Relaxed point defects in MgGeSb2 (I-42d)

Each is one defect in a periodic cell, named by the atoms that it adds and removes. Nearby atoms may have rearranged, and its site needn't be the most stable one. Unless it was free, the lattice is the bulk crystal's, which may come from another functional.

Al in place of one Ge atom (AlGe23Mg24Sb48, charge -1), relaxed in r2SCAN+rVV10:
96
Lattice="-9.6144 -9.6144 -6.0446 9.6144 -9.6144 -6.0446 6.4096 -6.4096 12.0893" pbc="T T T"
Sb 1.731 -17.631 -10.544
Mg -0.06 -16.038 -9.044
Sb -4.816 -14.285 -7.562
Sb 1.599 -14.309 -7.551
Sb 1.62 -20.688 -7.545
Mg -3.197 -16.019 -6.065
Mg 3.211 -16.037 -6.012
Ge -0.007 -12.835 -6.043
Ge 6.421 -12.799 -6.032
Mg 3.191 -9.634 -6.042
Mg 9.606 -9.611 -6.017
Sb 1.455 -17.605 -4.552
Sb -4.926 -11.219 -4.561
Sb 4.919 -8.012 -4.566
Sb 4.912 -20.832 -4.536
Sb -1.468 -14.427 -4.518
Sb 4.952 -14.412 -4.539
Sb 1.455 -11.234 -4.528
Sb 7.873 -11.208 -4.497
Sb -1.478 -8.013 -4.526
Mg 3.189 -19.174 -3.041
Ge 0.035 -16.016 -3.019
Ge 6.415 -16.009 -3.012
Mg -3.214 -12.826 -3.022
Mg 3.202 -12.828 -3.013
Mg 9.662 -12.81 -3.005
Ge -6.402 -9.652 -3.024
Ge -0.006 -9.62 -3.017
Ge 6.394 -9.569 -3.02
Mg -3.217 -6.411 -3.009
Mg 3.198 -6.413 -3.03
Sb 4.803 -23.905 -1.502
Sb -1.597 -17.499 -1.544
Sb 4.822 -17.485 -1.497
Sb 1.595 -14.54 -1.485
Sb 8.012 -14.535 -1.508
Sb -1.61 -11.085 -1.504
Sb 4.802 -11.075 -1.527
Sb -4.817 -8.157 -1.519
Sb 7.985 -8.155 -1.492
Sb 1.597 -8.15 -1.513
Sb -1.608 -4.665 -1.508
Mg 6.418 -19.228 0.002
Ge 3.198 -16.025 0.006
Ge 9.612 -16.013 0.001
Mg -0.004 -12.811 0.021
Mg 6.396 -12.804 0.025
Ge -3.221 -9.618 0.004
Ge 3.209 -9.613 0
Al 9.613 -9.614 -0.003
Mg -0.013 -6.421 -0.004
Ge 3.199 -3.204 -0.007
Sb 4.663 -20.823 1.489
Sb 1.72 -17.628 1.505
Sb 8.153 -17.626 1.511
Sb -1.752 -14.426 1.507
Sb 4.657 -14.424 1.516
Sb 11.07 -14.422 1.526
Sb 1.735 -11.201 1.52
Sb 8.155 -11.24 1.488
Sb -1.75 -8.019 1.516
Sb 4.689 -8.021 1.511
Sb 1.736 -4.825 1.493
Ge 3.197 -19.228 3.016
Ge 9.603 -19.239 3.033
Mg -0.012 -16.025 3.023
Mg 6.406 -16.024 3.016
Mg 12.811 -16.023 3.025
Ge -3.226 -12.819 3.017
Ge 3.197 -12.813 3.032
Ge 9.571 -12.827 3.024
Mg 6.424 -9.673 3.001
Mg -0.01 -9.614 3.033
Ge 3.21 -6.42 3.016
Sb 4.814 -17.771 4.519
Sb 11.213 -17.768 4.532
Sb 1.593 -14.287 4.536
Sb -1.612 -11.365 4.529
Sb 11.21 -11.353 4.492
Sb 1.597 -7.874 4.534
Sb 4.801 -4.953 4.536
Sb 8.004 -14.307 4.551
Sb 4.787 -11.347 4.553
Mg 3.217 -16.027 6.025
Ge 6.399 -12.826 6.047
Ge 12.799 -12.807 6.029
Mg 9.613 -9.624 6.02
Ge 6.418 -6.425 6.025
Mg 3.18 -3.213 6.02
Ge -0.021 -12.834 6.057
Mg 3.188 -9.612 6.06
Sb 7.87 -11.216 7.549
Sb 1.453 -11.226 7.558
Sb 4.939 -8.005 7.553
Ge 6.405 -9.611 9.067
Sb 7.997 -8.14 10.582

Li in place of one Mg atom (Ge24LiMg23Sb48, charge -1), relaxed in r2SCAN+rVV10:
96
Lattice="-9.6144 -9.6144 -6.0446 9.6144 -9.6144 -6.0446 6.4096 -6.4096 12.0893" pbc="T T T"
Sb 1.692 -17.706 -10.69
Mg 0.031 -16.075 -9.133
Sb 1.604 -20.701 -7.59
Sb -4.804 -14.293 -7.557
Sb 1.599 -14.299 -7.591
Mg 3.207 -16.023 -6.057
Ge -6.411 -12.806 -6.068
Ge 0.002 -12.836 -6.059
Ge 6.429 -12.807 -6.03
Mg 3.217 -9.617 -6.046
Sb 7.92 -11.142 -4.641
Sb 4.936 -20.837 -4.535
Sb 1.464 -17.627 -4.546
Sb -1.476 -14.427 -4.538
Sb 4.942 -14.417 -4.543
Sb -4.941 -11.227 -4.527
Sb 1.47 -11.226 -4.544
Sb -1.476 -8.016 -4.539
Sb 4.941 -8.007 -4.527
Mg 9.582 -12.778 -3.094
Ge -6.43 -9.588 -3.061
Ge 6.429 -9.643 -3.06
Mg 3.203 -19.226 -3.027
Ge -0.008 -16.03 -3.023
Ge 6.405 -16.018 -3.021
Mg -3.208 -12.823 -3.02
Mg 3.203 -12.826 -3.02
Ge -0.003 -9.622 -3.027
Mg -3.21 -6.409 -3.02
Mg 3.203 -6.415 -3.023
Sb -1.615 -17.49 -1.502
Sb 4.804 -17.49 -1.501
Sb 1.592 -14.56 -1.51
Sb 8.029 -14.545 -1.534
Sb -1.605 -11.084 -1.505
Sb 4.814 -11.079 -1.523
Sb -4.815 -8.158 -1.527
Sb 1.599 -8.157 -1.51
Sb 8.012 -8.156 -1.541
Sb -1.608 -4.672 -1.521
Sb 4.885 -23.94 -1.414
Mg 0.002 -19.228 0.007
Mg 6.412 -19.24 0
Ge 3.191 -16.024 0.012
Ge 9.63 -16.009 -0.003
Mg -0.012 -12.828 0.017
Mg 6.412 -12.823 -0.009
Mg 12.81 -12.812 -0.012
Ge -3.215 -9.613 0.002
Ge 3.204 -9.626 -0.001
Ge 9.616 -9.62 -0.024
Mg 0 -6.401 0
Mg 6.419 -6.425 -0.015
Sb 4.665 -20.841 1.508
Sb 1.719 -17.618 1.537
Sb 8.147 -17.619 1.494
Sb -1.737 -14.419 1.54
Sb 4.674 -14.419 1.511
Sb 11.106 -14.427 1.53
Sb 1.73 -11.219 1.515
Sb 8.149 -11.218 1.502
Sb -1.74 -8.009 1.509
Sb 4.67 -8.013 1.507
Sb 1.751 -4.798 1.503
Ge 3.205 -19.234 3.021
Ge 9.62 -19.221 3.009
Mg 6.41 -16.027 3.021
Ge -3.238 -12.831 3.048
Ge 3.202 -12.821 3.027
Ge 9.625 -12.812 3.022
Mg -0.004 -9.611 3.026
Mg 6.406 -9.62 3.022
Ge 3.201 -6.405 3.021
Mg -0.052 -16.056 3.09
Mg 12.863 -15.995 3.085
Sb 4.805 -17.767 4.534
Sb 11.224 -17.777 4.531
Sb 1.585 -14.272 4.534
Sb 8.016 -14.285 4.53
Sb -1.596 -11.359 4.52
Sb 4.805 -11.356 4.541
Sb 11.226 -11.352 4.539
Sb 1.609 -7.881 4.535
Sb 4.809 -4.95 4.538
Mg 3.19 -16.024 6.041
Ge 12.833 -12.84 6.028
Ge -0.018 -12.824 6.07
Ge 6.415 -12.819 6.052
Mg 3.216 -9.603 6.063
Ge 6.406 -6.405 6.071
Sb 1.472 -11.214 7.549
Sb 7.877 -11.211 7.566
Sb 4.943 -8.014 7.583
Ge 6.438 -9.598 9.099
Sb 7.938 -8.118 10.681
Li 6.411 -6.411 12.072

Ga in place of one Ge atom (GaGe23Mg24Sb48, charge -1), relaxed in r2SCAN+rVV10:
96
Lattice="-9.6144 -9.6144 -6.0446 9.6144 -9.6144 -6.0446 6.4096 -6.4096 12.0893" pbc="T T T"
Sb 1.735 -17.639 -10.549
Mg -0.045 -16.04 -9.047
Sb -4.816 -14.286 -7.559
Sb 1.6 -14.304 -7.554
Sb 1.596 -20.691 -7.544
Mg -3.192 -16.026 -6.065
Mg 3.203 -16.038 -6.011
Ge -0.002 -12.836 -6.039
Ge 6.42 -12.801 -6.03
Mg 3.194 -9.629 -6.045
Mg 9.604 -9.611 -6.023
Sb 1.459 -17.631 -4.559
Sb -4.923 -11.212 -4.553
Sb 4.919 -8.016 -4.561
Sb 4.919 -20.834 -4.537
Sb -1.465 -14.435 -4.52
Sb 4.947 -14.415 -4.542
Sb 1.464 -11.231 -4.528
Sb 7.871 -11.204 -4.501
Sb -1.479 -8.011 -4.525
Mg 3.193 -19.188 -3.037
Ge 0.042 -16.032 -3.033
Ge 6.41 -16.008 -3.013
Mg -3.209 -12.832 -3.025
Mg 3.207 -12.825 -3.014
Mg 9.647 -12.815 -3.012
Ge -6.414 -9.658 -3.015
Ge -0.003 -9.619 -3.022
Ge 6.406 -9.565 -3.014
Mg -3.219 -6.414 -3.007
Mg 3.198 -6.412 -3.031
Sb 4.794 -23.902 -1.504
Sb -1.596 -17.493 -1.542
Sb 4.822 -17.491 -1.499
Sb 1.597 -14.55 -1.497
Sb 8.016 -14.548 -1.505
Sb -1.611 -11.084 -1.51
Sb 4.808 -11.073 -1.528
Sb -4.822 -8.16 -1.517
Sb 1.602 -8.155 -1.512
Sb 8.007 -8.158 -1.487
Sb -1.611 -4.665 -1.508
Mg 6.42 -19.23 0.002
Ge 3.204 -16.021 0.001
Ge 9.616 -16.014 0.01
Mg -0.001 -12.815 0.009
Mg 6.406 -12.8 0.022
Mg 12.794 -12.818 -0.028
Ge -3.22 -9.617 0.002
Ge 3.214 -9.616 0.002
Ga 9.614 -9.618 -0.008
Mg -0.015 -6.422 -0.005
Ge 3.205 -3.206 0.003
Sb 4.677 -20.821 1.495
Sb 1.727 -17.628 1.502
Sb 8.149 -17.627 1.514
Sb -1.745 -14.424 1.508
Sb 4.666 -14.422 1.513
Sb 11.076 -14.414 1.526
Sb 1.734 -11.207 1.519
Sb 8.152 -11.22 1.482
Sb -1.751 -8.016 1.52
Sb 4.69 -8.019 1.513
Sb 1.728 -4.828 1.492
Ge 3.198 -19.232 3.014
Ge 9.607 -19.238 3.028
Mg -0.01 -16.028 3.023
Mg 6.406 -16.026 3.02
Mg 12.807 -16.025 3.022
Ge -3.224 -12.822 3.018
Ge 3.199 -12.819 3.03
Ge 9.568 -12.816 3.01
Mg 6.424 -9.663 3.006
Mg -0.01 -9.615 3.031
Ge 3.21 -6.416 3.013
Sb 4.817 -17.778 4.522
Sb 11.214 -17.773 4.534
Sb 1.591 -14.288 4.538
Sb 8.009 -14.303 4.543
Sb -1.609 -11.367 4.529
Sb 4.79 -11.35 4.549
Sb 11.212 -11.364 4.495
Sb 1.596 -7.87 4.532
Sb 4.803 -4.956 4.54
Mg 3.216 -16.027 6.029
Ge 6.402 -12.828 6.043
Ge 12.803 -12.806 6.041
Mg 9.615 -9.623 6.021
Ge 6.419 -6.424 6.032
Ge -0.019 -12.832 6.06
Mg 3.19 -9.612 6.055
Sb 7.87 -11.215 7.549
Sb 1.459 -11.224 7.558
Sb 4.934 -8.007 7.552
Ge 6.402 -9.611 9.066
Sb 8.001 -8.149 10.587

Ga in place of one Ge atom (GaGe23Mg24Sb48, atomic moments summing to 0.5 μB), relaxed in r2SCAN+rVV10:
96
Lattice="-9.6144 -9.6144 -6.0446 9.6144 -9.6144 -6.0446 6.4096 -6.4096 12.0893" pbc="T T T"
Sb 1.732 -17.633 -10.551
Mg -0.049 -16.042 -9.05
Sb -4.818 -14.284 -7.558
Sb 1.597 -14.307 -7.555
Sb 1.608 -20.692 -7.541
Mg -3.202 -16.022 -6.065
Mg 3.202 -16.041 -6.014
Ge -0.011 -12.84 -6.041
Ge 6.415 -12.804 -6.037
Mg 3.192 -9.639 -6.031
Mg 9.608 -9.615 -6.02
Sb 4.922 -8.013 -4.55
Sb 4.918 -20.835 -4.536
Sb 1.453 -17.623 -4.549
Sb -1.472 -14.431 -4.519
Sb 4.948 -14.413 -4.541
Sb -4.932 -11.218 -4.549
Sb 1.453 -11.237 -4.524
Sb 7.872 -11.211 -4.504
Sb -1.478 -8.017 -4.523
Mg 3.186 -19.202 -3.035
Ge 0.026 -16.026 -3.023
Ge 6.411 -16.015 -3.018
Mg -3.216 -12.826 -3.02
Mg 3.197 -12.832 -3.012
Mg 9.649 -12.817 -3.015
Ge -6.411 -9.647 -3.013
Ge -0.008 -9.622 -3.014
Ge 6.404 -9.577 -3.012
Mg -3.217 -6.413 -3.009
Mg 3.195 -6.413 -3.024
Sb 4.801 -23.911 -1.502
Sb -1.597 -17.499 -1.535
Sb 4.818 -17.489 -1.504
Sb 1.592 -14.547 -1.489
Sb 8.015 -14.541 -1.509
Sb -1.609 -11.09 -1.505
Sb 4.807 -11.079 -1.525
Sb -4.817 -8.155 -1.513
Sb 1.599 -8.156 -1.511
Sb 7.998 -8.154 -1.483
Sb -1.608 -4.667 -1.508
Mg 6.418 -19.235 -0.001
Ge 3.193 -16.03 0.002
Ge 9.616 -16.016 0
Mg -0.006 -12.814 0.021
Mg 6.396 -12.814 0.019
Ge -3.218 -9.621 0.005
Ge 3.209 -9.619 0.002
Ga 9.611 -9.626 -0.001
Mg -0.013 -6.421 -0.006
Ge 3.197 -3.201 0.001
Sb 4.66 -20.824 1.494
Sb 1.721 -17.629 1.507
Sb 8.15 -17.62 1.508
Sb -1.751 -14.43 1.509
Sb 4.661 -14.43 1.516
Sb 11.074 -14.422 1.526
Sb 1.735 -11.208 1.521
Sb 8.149 -11.227 1.489
Sb -1.745 -8.021 1.516
Sb 4.686 -8.022 1.512
Sb 1.74 -4.826 1.496
Ge 3.193 -19.229 3.02
Ge 9.602 -19.237 3.029
Mg -0.013 -16.025 3.026
Mg 6.403 -16.028 3.027
Mg 12.811 -16.028 3.024
Ge -3.226 -12.827 3.02
Ge 3.198 -12.817 3.031
Ge 9.57 -12.826 3.017
Mg 6.417 -9.662 3.01
Mg -0.009 -9.617 3.036
Ge 3.211 -6.416 3.021
Sb 4.811 -17.775 4.525
Sb 11.211 -17.766 4.531
Sb 1.597 -14.293 4.536
Sb -1.609 -11.37 4.53
Sb 11.203 -11.357 4.502
Sb 1.601 -7.877 4.533
Sb 4.807 -4.954 4.54
Sb 8.01 -14.308 4.555
Sb 4.791 -11.355 4.55
Mg 3.212 -16.03 6.034
Ge 6.399 -12.83 6.05
Ge 12.8 -12.818 6.033
Mg 9.609 -9.627 6.03
Ge 6.414 -6.427 6.035
Mg 3.18 -3.214 6.018
Ge -0.012 -12.834 6.057
Mg 3.194 -9.612 6.056
Sb 1.458 -11.224 7.557
Sb 7.868 -11.219 7.554
Sb 4.94 -8.012 7.557
Ge 6.405 -9.612 9.073
Sb 8 -8.142 10.585

Pd in place of one Ge atom (Ge11Mg12PdSb24, charge -2), relaxed in r2SCAN+rVV10:
48
Lattice="-9.6144 3.2048 -6.0446 -3.2048 9.6144 6.0446 3.2048 9.6144 -6.0446" pbc="T T T"
Mg -6.509 9.524 -9.195
Ge -3.328 12.759 -9.078
Sb -5.089 11.333 -7.658
Sb -7.763 14.295 -7.676
Sb -8.04 7.881 -7.52
Ge -6.392 6.387 -6.073
Pd -6.421 12.838 -6.071
Ge -0.054 12.821 -6.078
Mg -9.466 15.918 -6.093
Mg -9.566 9.686 -5.983
Mg -3.404 9.782 -6.006
Ge -6.383 19.202 -6.041
Mg -9.595 22.406 -6.031
Mg -3.209 15.894 -5.835
Sb -7.651 11.096 -4.58
Sb -7.903 4.85 -4.542
Sb -4.917 7.96 -4.505
Sb 1.409 8.037 -4.541
Sb -1.543 11.292 -4.511
Sb -5.074 14.391 -4.462
Sb -7.851 17.6 -4.532
Mg -9.642 6.582 -3.163
Mg -9.446 12.702 -3.151
Mg -3.172 6.37 -2.978
Ge 0.036 9.736 -3.029
Mg -3.262 12.925 -2.982
Ge -6.321 16.115 -2.97
Ge -0.03 16.05 -2.972
Mg -3.257 19.251 -2.997
Ge -6.453 9.455 -2.942
Sb -7.995 14.587 -1.588
Sb -1.599 1.718 -1.502
Sb -4.892 4.649 -1.531
Sb -1.533 8.172 -1.525
Sb -4.783 10.994 -1.549
Sb -11.142 11.102 -1.529
Sb -7.998 7.985 -1.38
Sb -1.585 14.546 -1.417
Sb -4.868 17.622 -1.364
Mg -6.4 12.803 -0.108
Ge -3.175 9.593 0.009
Ge -3.26 16.043 0.022
Sb -1.833 4.921 1.419
Sb -1.654 11.176 1.508
Sb -8.142 11.251 1.488
Sb -4.681 14.357 1.514
Sb -4.693 8.039 1.554
Ge -3.16 12.771 3.014

Pd in place of one Ge atom (Ge11Mg12PdSb24, atomic moments summing to 1.1 μB), relaxed in r2SCAN+rVV10:
48
Lattice="-9.6144 3.2048 -6.0446 -3.2048 9.6144 6.0446 3.2048 9.6144 -6.0446" pbc="T T T"
Mg -6.485 9.564 -9.131
Ge -3.253 12.787 -9.073
Sb -4.955 11.357 -7.622
Sb -7.86 14.245 -7.63
Sb -8.03 7.89 -7.506
Pd -6.431 12.791 -6.058
Mg -9.548 15.985 -6.113
Ge -6.418 6.399 -6.035
Mg -9.597 9.672 -5.986
Mg -3.316 9.691 -6.017
Mg -3.194 15.939 -5.916
Sb 1.439 8.028 -4.559
Sb -7.877 17.615 -4.552
Sb -7.898 4.808 -4.529
Sb -4.925 7.979 -4.506
Sb -7.704 11.15 -4.523
Sb -1.497 11.25 -4.544
Sb -5.091 14.389 -4.525
Mg -9.614 6.496 -3.09
Mg -9.536 12.768 -3.103
Mg -3.184 6.382 -2.982
Ge 0.014 9.658 -3.03
Mg -3.245 12.853 -3.047
Ge -0.02 16.027 -3.005
Ge -6.41 16.077 -2.981
Mg -3.229 19.25 -3.024
Ge -6.399 9.509 -2.928
Sb -1.586 1.724 -1.522
Sb -4.849 4.651 -1.506
Sb -1.569 8.165 -1.507
Sb -4.781 11.047 -1.512
Sb -11.175 11.083 -1.539
Sb -8.031 14.571 -1.538
Sb -1.635 14.556 -1.503
Sb -4.844 17.562 -1.456
Sb -8.01 8.058 -1.413
Mg -6.402 12.83 -0.062
Ge -3.211 3.193 -0.028
Ge -9.605 9.617 0.006
Ge -3.173 9.619 0.016
Mg -12.804 12.802 -0.012
Ge -3.251 16.037 0.014
Sb -1.784 4.854 1.475
Sb -4.668 8.035 1.533
Sb -8.134 11.24 1.489
Sb -1.678 11.22 1.506
Sb -4.681 14.392 1.521
Ge -3.172 12.813 3.023

Pd in place of one Ge atom (Ge11Mg12PdSb24, charge +2), relaxed in r2SCAN+rVV10:
48
Lattice="-9.6144 3.2048 -6.0446 -3.2048 9.6144 6.0446 3.2048 9.6144 -6.0446" pbc="T T T"
Mg -6.456 9.556 -9.128
Sb -4.841 11.338 -7.611
Sb -7.941 14.262 -7.617
Sb -8.012 7.922 -7.475
Mg -3.207 9.595 -6.069
Pd -6.427 12.765 -6.149
Ge -6.421 6.442 -5.983
Mg -3.252 15.956 -5.99
Mg -9.567 9.702 -5.942
Sb 1.461 8.011 -4.572
Sb -1.465 11.208 -4.575
Sb -7.87 17.584 -4.594
Sb -7.872 4.774 -4.525
Sb -4.908 8.035 -4.499
Sb -7.696 11.328 -4.451
Sb -5.131 14.289 -4.547
Mg -9.553 6.45 -3.059
Mg -3.21 12.766 -3.063
Ge -6.391 3.185 -3.022
Ge 0.005 9.591 -3.021
Mg -9.636 12.84 -2.995
Ge -6.476 16.01 -2.997
Ge -0.025 15.99 -3.003
Mg -3.211 6.419 -2.94
Ge -6.319 9.617 -2.925
Sb -4.805 17.475 -1.568
Sb -1.582 1.742 -1.522
Sb -4.837 4.655 -1.466
Sb -8.003 8.156 -1.491
Sb -1.581 8.164 -1.455
Sb -11.223 11.063 -1.523
Sb -1.682 14.543 -1.543
Sb -8.054 14.567 -1.467
Sb -4.761 11.105 -1.426
Mg -0.02 12.804 -0.063
Ge -3.18 3.192 -0.007
Ge -9.612 9.632 -0.001
Mg -6.406 12.863 0.017
Ge -3.257 16.022 0.022
Ge -3.172 9.618 0.066
Sb -1.749 4.821 1.524
Sb -4.674 7.99 1.517
Sb -8.126 11.209 1.497
Sb -1.716 11.257 1.547
Sb -4.695 14.442 1.569
Mg -6.39 9.63 3.005
Ge -3.19 12.87 3.063
Mg -3.204 9.619 6.03

Pd in place of one Ge atom (Ge11Mg12PdSb24, charge -4), relaxed in r2SCAN+rVV10:
48
Lattice="-9.6144 3.2048 -6.0446 -3.2048 9.6144 6.0446 3.2048 9.6144 -6.0446" pbc="T T T"
Mg -6.346 12.772 -11.986
Ge -3.092 12.599 -9.061
Mg -6.446 15.894 -8.979
Mg -6.312 9.703 -8.941
Sb -8.041 7.911 -7.571
Sb -5.105 11.753 -7.531
Sb -8.223 14.43 -7.44
Mg -3.595 9.863 -6.172
Ge -6.483 6.364 -6.059
Ge -0.04 12.803 -6.033
Pd -6.724 13.045 -5.892
Mg -3.235 15.804 -5.84
Sb -7.786 11.007 -4.749
Sb -4.904 7.928 -4.596
Sb -1.654 11.255 -4.615
Sb -7.812 17.718 -4.453
Sb -7.788 4.723 -4.418
Sb 1.437 8.089 -4.361
Sb -5.07 14.316 -4.384
Mg -9.383 12.726 -3.282
Mg -3.184 6.331 -3.084
Ge -6.485 9.437 -3.081
Ge -0.113 9.796 -2.996
Mg -3.118 12.978 -2.966
Ge -6.296 16.125 -2.959
Mg -3.139 19.174 -2.976
Sb -4.78 11.004 -1.71
Sb -1.659 8.144 -1.574
Sb -8.05 14.619 -1.615
Sb -4.803 4.655 -1.535
Sb -11.049 11.16 -1.509
Sb -1.559 1.709 -1.446
Sb -7.969 7.954 -1.403
Sb -1.625 14.743 -1.378
Sb -4.923 17.726 -1.353
Mg -6.336 12.844 -0.275
Mg -0.121 6.391 -0.021
Ge -9.487 9.603 0.007
Ge -3.276 9.587 -0.045
Mg -0.066 12.991 0.109
Ge -3.274 16.225 0.084
Sb -7.871 11.196 1.399
Sb -4.646 14.356 1.436
Sb -1.717 4.742 1.544
Sb -4.65 7.92 1.549
Sb -1.715 11.15 1.477
Ge -3.166 12.752 2.999
Ge -3.099 6.424 3.088

Pd in place of one Ge atom (Ge11Mg12PdSb24, charge -3, atomic moments summing to 0.5 μB), relaxed in r2SCAN+rVV10:
48
Lattice="-9.6144 3.2048 -6.0446 -3.2048 9.6144 6.0446 3.2048 9.6144 -6.0446" pbc="T T T"
Mg -6.389 12.79 -12.029
Ge -3.206 12.712 -9.076
Mg -6.477 16.037 -9.072
Mg -6.411 9.67 -9.022
Sb -8.058 7.902 -7.556
Sb -4.991 11.506 -7.528
Sb -7.948 14.268 -7.524
Ge -6.461 6.37 -6.083
Mg -3.425 9.754 -6.032
Ge -0.064 12.809 -6.039
Mg -9.487 16.038 -6.017
Pd -6.47 12.91 -5.938
Mg -3.195 15.901 -5.855
Sb -7.775 11.062 -4.693
Sb -7.872 4.799 -4.482
Sb -4.964 7.944 -4.544
Sb -1.618 11.291 -4.521
Sb -7.842 17.701 -4.461
Sb 1.411 8.084 -4.429
Sb -5.006 14.407 -4.419
Mg -9.467 12.719 -3.235
Mg -3.209 6.363 -3.041
Ge -6.524 9.469 -3.027
Ge -0.063 9.773 -2.99
Ge -6.308 16.131 -2.97
Mg -3.218 19.238 -2.996
Mg -3.195 12.982 -2.929
Sb -4.809 11.001 -1.651
Sb -1.625 8.153 -1.556
Sb -8.041 14.607 -1.631
Sb -1.594 1.72 -1.471
Sb -4.842 4.663 -1.524
Sb -11.117 11.143 -1.514
Sb -8.007 7.98 -1.394
Sb -1.553 14.627 -1.364
Sb -4.852 17.641 -1.35
Mg -6.377 12.84 -0.211
Mg -0.08 6.416 0.016
Ge -9.553 9.612 0.005
Ge -3.236 9.613 -0.041
Ge -3.226 16.106 0.071
Sb -8.021 11.251 1.428
Sb -1.798 4.83 1.505
Sb -4.674 8.022 1.546
Sb -1.702 11.197 1.458
Sb -4.683 14.369 1.474
Ge -3.186 12.771 2.996
Ge -3.187 6.452 3.079

Pd in place of one Ge atom (Ge11Mg12PdSb24, charge -1, atomic moments summing to 0.5 μB), relaxed in r2SCAN+rVV10:
48
Lattice="-9.6144 3.2048 -6.0446 -3.2048 9.6144 6.0446 3.2048 9.6144 -6.0446" pbc="T T T"
Mg -6.509 9.521 -9.181
Ge -3.332 12.755 -9.038
Sb -5.085 11.318 -7.611
Sb -8.027 7.855 -7.522
Sb -7.806 14.207 -7.547
Ge -6.394 6.369 -6.056
Ge -0.047 12.79 -6.058
Mg -9.53 15.986 -6.117
Mg -3.369 9.733 -6.001
Pd -6.359 12.817 -5.963
Mg -9.6 22.405 -6.049
Mg -3.141 15.992 -5.899
Sb -7.754 11.058 -4.634
Sb -7.86 17.624 -4.567
Sb -7.905 4.815 -4.529
Sb -4.918 7.949 -4.505
Sb 1.423 8.027 -4.548
Sb -1.518 11.244 -4.499
Sb -5.039 14.516 -4.542
Mg -9.444 12.76 -3.168
Mg -9.619 6.475 -3.05
Mg -3.269 12.919 -3.067
Mg -3.194 6.353 -2.972
Ge -6.426 9.509 -2.986
Ge 0.038 9.667 -2.994
Ge -6.35 16.143 -2.981
Mg -3.238 19.256 -3.025
Sb -11.138 11.123 -1.56
Sb -4.795 11.053 -1.551
Sb -7.974 14.582 -1.573
Sb -1.6 1.715 -1.509
Sb -4.884 4.629 -1.503
Sb -1.566 8.14 -1.511
Sb -1.624 14.583 -1.49
Sb -7.988 8.061 -1.414
Sb -4.853 17.63 -1.404
Mg -0.027 6.369 0.044
Ge -9.595 9.626 -0.012
Ge -3.162 9.635 -0.021
Mg -6.405 12.816 -0.049
Ge -3.266 16.052 0.012
Sb -1.814 4.812 1.507
Sb -4.644 8.078 1.531
Sb -1.66 11.212 1.492
Sb -8.165 11.252 1.511
Sb -4.673 14.379 1.526
Ge -3.212 6.446 3.044
Ge -3.168 12.778 3.016

Pd in place of one Ge atom (Ge11Mg12PdSb24, charge +1, atomic moments summing to 0.5 μB), relaxed in r2SCAN+rVV10:
48
Lattice="-9.6144 3.2048 -6.0446 -3.2048 9.6144 6.0446 3.2048 9.6144 -6.0446" pbc="T T T"
Mg -6.482 9.549 -9.13
Ge -3.272 12.782 -9.024
Sb -4.953 11.318 -7.56
Sb -8.018 7.869 -7.502
Sb -7.895 14.205 -7.537
Ge -6.406 6.38 -6.03
Mg -3.267 9.646 -5.998
Pd -6.388 12.799 -5.998
Ge -0.007 12.774 -6.049
Sb 1.457 8.014 -4.568
Sb -7.772 11.132 -4.603
Sb -5.05 14.483 -4.591
Sb -7.876 17.628 -4.592
Sb -7.898 4.779 -4.525
Sb -4.913 7.96 -4.507
Sb -1.473 11.211 -4.512
Mg -9.531 12.817 -3.127
Mg -3.25 12.842 -3.096
Mg -9.582 6.426 -3.024
Mg -3.203 6.359 -2.963
Ge -6.362 9.562 -2.987
Ge 0.031 9.595 -2.992
Ge -0.014 16.033 -3.02
Ge -6.417 16.101 -3.002
Sb -11.17 11.104 -1.575
Sb -1.593 1.72 -1.526
Sb -4.851 4.628 -1.472
Sb -8.01 8.135 -1.469
Sb -1.594 8.142 -1.489
Sb -4.8 11.099 -1.505
Sb -8.001 14.564 -1.54
Sb -1.671 14.585 -1.549
Sb -4.831 17.562 -1.485
Mg 0.012 12.831 -0.086
Ge -9.611 9.653 -0.012
Ge -3.167 9.652 -0.003
Mg -6.42 12.84 0.002
Ge -3.262 16.042 0.015
Mg -6.348 6.42 0.06
Mg -0.051 6.368 0.05
Sb -1.79 4.773 1.548
Sb -4.639 8.065 1.516
Sb -8.166 11.24 1.523
Sb -1.687 11.252 1.493
Sb -4.677 14.407 1.54
Mg -6.425 9.637 3.006
Ge -3.18 12.818 3.032
Mg -3.193 9.597 6.012

Cr in place of one Ge atom (CrGe11Mg12Sb24, charge +2, atomic moments summing to 2.2 μB), loosely relaxed in r2SCAN+rVV10:
48
Lattice="-9.6144 3.2048 -6.0446 -3.2048 9.6144 6.0446 3.2048 9.6144 -6.0446" pbc="T T T"
Mg -6.447 15.97 -8.954
Mg -6.415 9.69 -8.938
Sb -8.015 7.887 -7.502
Sb -4.733 11.481 -7.469
Sb -8.119 14.228 -7.501
Mg -3.267 9.5 -6.095
Cr -6.496 12.769 -6.09
Ge -6.444 6.371 -5.998
Ge 0.012 12.805 -6.018
Mg -3.112 16.008 -5.949
Sb -5.153 14.492 -4.704
Sb -7.712 11.068 -4.582
Sb -1.538 11.186 -4.634
Sb -7.915 4.781 -4.493
Sb -4.939 7.947 -4.507
Sb 1.459 8.055 -4.516
Sb -7.914 17.72 -4.49
Mg -9.553 12.733 -3.206
Mg -3.299 12.869 -3.212
Ge -6.348 3.228 -3.019
Mg -3.145 6.376 -3.035
Ge -0.084 9.636 -3.034
Ge -6.456 16.045 -2.991
Ge -6.4 9.483 -2.928
Sb -11.148 11.099 -1.555
Sb -4.768 11.078 -1.586
Sb -8.097 14.543 -1.565
Sb -1.694 14.577 -1.618
Sb -1.604 1.719 -1.497
Sb -4.751 4.693 -1.49
Sb -1.62 8.143 -1.497
Sb -4.774 17.472 -1.523
Sb -8.029 8.076 -1.397
Mg -6.386 12.83 -0.087
Mg -0.006 12.955 -0.059
Ge -9.598 9.646 0.046
Ge -3.18 9.668 0.006
Mg -12.783 12.775 -0.015
Ge -3.188 16.008 0.046
Mg -0.075 6.398 0.063
Sb -4.613 8.058 1.531
Sb -8.095 11.275 1.478
Sb -1.686 11.293 1.469
Sb -4.643 14.36 1.494
Sb -1.743 4.766 1.585
Ge -3.188 6.422 3.047
Mg -6.407 9.624 3.016
Ge -3.172 12.793 3.078
